Relaxed structures: Fm-3m Pd(110) on Pbcn BiVO4(010)

8 cells of Pd(110) on 3 of BiVO4(010), with [1-10] along [001]; the film is strained by −3.5% and −4.6% in the plane and +5.7% along its normal. The learned potential PET-MAD placed the film on the substrate, for up to three pairs of terminations. DFT then relaxed up to 6 Å on each side of the interface, with the rest of the substrate held and the rest of the film rigid, and the same atoms of each slab alone.

The interface (Bi24O96Pd72V24), relaxed in r2SCAN+rVV10:
216
Lattice="0 5.2567 0 -15.0413 0 0 0 0 50.4" pbc="T T F"
O -11.775 0.197 7.29
O -6.762 0.197 7.29
O -1.748 0.197 7.29
O -13.301 2.43 7.297
O -8.287 2.43 7.297
O -3.273 2.43 7.297
V -12.535 1.311 8.246
V -7.521 1.311 8.246
V -2.508 1.311 8.246
Bi -10.027 3.939 8.266
Bi -5.013 3.939 8.266
Bi 0.001 3.939 8.266
O -13.811 0.415 9.164
O -8.797 0.415 9.164
O -3.784 0.415 9.164
O -11.254 2.207 9.159
O -6.24 2.207 9.159
O -1.226 2.207 9.159
O -13.842 3.08 10.01
O -8.829 3.08 10.01
O -3.815 3.08 10.01
O -11.226 4.799 10.007
O -6.212 4.799 10.007
O -1.198 4.799 10.007
V -12.535 3.944 10.847
V -7.521 3.944 10.847
V -2.508 3.944 10.847
Bi -10.028 1.316 10.957
Bi -5.014 1.316 10.957
Bi 0 1.316 10.957
O -11.82 2.84 11.88
O -6.806 2.84 11.88
O -1.792 2.84 11.88
O -13.249 5.048 11.882
O -8.235 5.048 11.882
O -3.222 5.048 11.882
O -10.765 0.214 13.237
O -5.751 0.214 13.237
O -0.737 0.214 13.237
O -14.304 2.415 13.237
O -9.29 2.415 13.237
O -4.276 2.415 13.237
Bi -12.534 3.942 14.132
Bi -7.521 3.942 14.132
Bi -2.507 3.942 14.132
V -10.027 1.314 14.284
V -5.014 1.314 14.284
V 0 1.314 14.284
O -13.762 0.438 15.14
O -8.749 0.438 15.14
O -3.735 0.438 15.14
O -11.306 2.19 15.14
O -6.293 2.19 15.14
O -1.279 2.19 15.14
O -13.762 3.066 15.949
O -8.749 3.066 15.949
O -3.735 3.066 15.949
O -11.306 4.819 15.949
O -6.293 4.819 15.949
O -1.279 4.819 15.949
V -10.027 3.942 16.805
V -5.014 3.942 16.805
V 0 3.942 16.805
Bi -12.534 1.314 16.958
Bi -7.521 1.314 16.958
Bi -2.507 1.314 16.958
O -10.765 2.842 17.853
O -5.751 2.842 17.853
O -0.737 2.842 17.853
O -14.304 5.043 17.853
O -9.29 5.043 17.853
O -4.276 5.043 17.853
O -11.797 0.214 19.199
O -6.783 0.214 19.199
O -1.77 0.214 19.199
O -13.272 2.415 19.199
O -8.258 2.415 19.199
O -3.244 2.415 19.199
Bi -10.027 3.942 20.094
Bi -5.014 3.942 20.094
Bi 0 3.942 20.094
V -12.534 1.314 20.247
V -7.521 1.314 20.247
V -2.507 1.314 20.247
O -13.813 0.438 21.103
O -8.799 0.438 21.103
O -3.786 0.438 21.103
O -11.256 2.19 21.103
O -6.242 2.19 21.103
O -1.228 2.19 21.103
O -13.813 3.066 21.912
O -8.799 3.066 21.912
O -3.786 3.066 21.912
O -11.256 4.819 21.912
O -6.242 4.819 21.912
O -1.228 4.819 21.912
V -12.534 3.942 22.768
V -7.521 3.942 22.768
V -2.507 3.942 22.768
Bi -10.027 1.314 22.92
Bi -5.014 1.314 22.92
Bi 0 1.314 22.92
O -11.797 2.842 23.815
O -6.783 2.842 23.815
O -1.77 2.842 23.815
O -13.272 5.043 23.815
O -8.258 5.043 23.815
O -3.244 5.043 23.815
O -5.748 0.197 25.139
O -9.296 2.432 25.14
O -10.787 0.244 25.192
O -0.735 0.209 25.187
O -14.308 2.421 25.189
O -4.255 2.384 25.191
Bi -7.522 3.943 26.016
Bi -2.487 3.914 26.1
Bi -12.553 3.975 26.101
V -10.027 1.349 26.201
V -5.017 1.28 26.199
V -0.001 1.315 26.219
O -8.736 0.456 27.029
O -6.306 2.174 27.028
O -3.777 0.409 27.094
O -13.765 0.455 27.087
O -11.269 2.22 27.093
O -1.275 2.178 27.088
O -8.719 3.069 27.846
O -6.325 4.817 27.846
O -13.737 3.103 27.941
O -3.704 3.118 27.942
O -11.331 4.771 27.939
O -1.302 4.787 27.931
V -10.022 3.898 28.721
V -5.019 3.991 28.722
Bi -7.519 1.312 28.782
V -0.004 3.945 28.802
Bi -2.508 1.257 28.949
Bi -12.537 1.38 28.953
O -5.774 2.768 29.644
O -9.261 5.117 29.646
O -10.645 2.698 29.767
O -0.69 2.749 29.786
O -14.368 5.147 29.782
O -4.406 5.19 29.772
Pd -5.643 0.042 31.537
Pd -1.896 0.055 31.507
Pd -13.185 2.581 31.506
Pd -9.439 2.596 31.546
Pd -1.929 2.691 31.503
Pd -13.149 5.202 31.507
Pd -5.638 2.665 31.676
Pd -9.447 5.229 31.675
Pd -11.369 1.3 33
Pd -7.54 1.318 33.004
Pd -3.713 1.338 32.998
Pd -0.021 1.319 32.961
Pd -11.368 3.916 33.02
Pd -7.54 3.948 33.02
Pd -0.021 3.947 32.979
Pd -3.715 3.978 33.017
Pd -5.635 0.013 34.43
Pd -9.445 2.625 34.43
Pd -5.631 2.64 34.409
Pd -1.869 2.641 34.449
Pd -13.214 5.254 34.45
Pd -9.45 5.255 34.41
Pd -1.863 0.015 34.46
Pd -13.221 2.624 34.461
Pd -11.31 1.316 35.896
Pd -7.541 1.32 35.874
Pd -3.773 1.324 35.896
Pd -0.021 1.32 35.919
Pd -11.308 3.945 35.897
Pd -7.541 3.948 35.88
Pd -0.021 3.948 35.919
Pd -3.774 3.952 35.897
Pd -13.182 0.006 37.354
Pd -9.422 0.006 37.354
Pd -5.661 0.006 37.354
Pd -1.901 0.006 37.354
Pd -13.182 2.634 37.354
Pd -9.422 2.634 37.354
Pd -5.661 2.634 37.354
Pd -1.901 2.634 37.354
Pd -11.302 1.319 38.789
Pd -7.542 1.319 38.789
Pd -3.781 1.319 38.789
Pd -0.021 1.319 38.789
Pd -11.302 3.948 38.789
Pd -7.542 3.948 38.789
Pd -3.781 3.948 38.789
Pd -0.021 3.948 38.789
Pd -13.182 0.005 40.246
Pd -9.422 0.005 40.246
Pd -5.662 0.005 40.246
Pd -1.902 0.005 40.246
Pd -13.182 2.634 40.246
Pd -9.422 2.634 40.246
Pd -5.662 2.634 40.246
Pd -1.902 2.634 40.246
Pd -11.301 1.317 41.72
Pd -7.541 1.317 41.72
Pd -3.78 1.317 41.72
Pd -0.02 1.317 41.72
Pd -11.301 3.945 41.72
Pd -7.541 3.945 41.72
Pd -3.78 3.945 41.72
Pd -0.02 3.945 41.72
Pd -13.18 0.002 43.114
Pd -9.42 0.002 43.114
Pd -5.659 0.002 43.114
Pd -1.899 0.002 43.114
Pd -13.18 2.631 43.114
Pd -9.42 2.631 43.114
Pd -5.659 2.631 43.114
Pd -1.899 2.631 43.114

The strained slab of Fm-3m Pd(110) alone (Pd72), relaxed in r2SCAN+rVV10:
72
Lattice="0 5.2567 0 -15.0413 0 0 0 0 25.6" pbc="T T F"
Pd -13.182 0.008 7.04
Pd -9.429 0.008 7.041
Pd -5.659 0.007 7.042
Pd -1.907 0.007 7.04
Pd -13.181 2.636 7.041
Pd -9.429 2.636 7.042
Pd -5.66 2.636 7.041
Pd -1.906 2.636 7.04
Pd -11.306 1.322 8.44
Pd -7.544 1.322 8.43
Pd -3.783 1.322 8.44
Pd -0.024 1.322 8.431
Pd -11.306 3.951 8.44
Pd -7.545 3.95 8.43
Pd -3.783 3.95 8.439
Pd -0.024 3.95 8.431
Pd -13.188 0.008 9.896
Pd -9.423 0.008 9.895
Pd -5.667 0.008 9.895
Pd -1.902 0.008 9.896
Pd -13.188 2.637 9.896
Pd -9.423 2.637 9.895
Pd -5.667 2.637 9.895
Pd -1.902 2.636 9.895
Pd -11.305 1.323 11.35
Pd -7.545 1.323 11.351
Pd -3.784 1.323 11.35
Pd -0.024 1.323 11.352
Pd -11.305 3.951 11.35
Pd -7.545 3.952 11.351
Pd -3.784 3.951 11.35
Pd -0.024 3.951 11.352
Pd -13.185 0.01 12.803
Pd -9.425 0.01 12.803
Pd -5.665 0.01 12.803
Pd -1.904 0.01 12.803
Pd -13.185 2.638 12.803
Pd -9.425 2.638 12.803
Pd -5.665 2.638 12.803
Pd -1.904 2.638 12.803
Pd -11.305 1.323 14.239
Pd -7.545 1.323 14.239
Pd -3.784 1.323 14.239
Pd -0.024 1.323 14.239
Pd -11.305 3.951 14.239
Pd -7.545 3.951 14.239
Pd -3.784 3.951 14.239
Pd -0.024 3.951 14.239
Pd -13.186 0.009 15.695
Pd -9.425 0.009 15.695
Pd -5.665 0.009 15.695
Pd -1.905 0.009 15.695
Pd -13.186 2.637 15.695
Pd -9.425 2.637 15.695
Pd -5.665 2.637 15.695
Pd -1.905 2.637 15.695
Pd -11.304 1.321 17.169
Pd -7.544 1.321 17.169
Pd -3.784 1.321 17.169
Pd -0.023 1.321 17.169
Pd -11.304 3.949 17.169
Pd -7.544 3.949 17.169
Pd -3.784 3.949 17.169
Pd -0.023 3.949 17.169
Pd -13.183 0.006 18.564
Pd -9.423 0.006 18.564
Pd -5.663 0.006 18.564
Pd -1.902 0.006 18.564
Pd -13.183 2.634 18.564
Pd -9.423 2.634 18.564
Pd -5.663 2.634 18.564
Pd -1.902 2.634 18.564
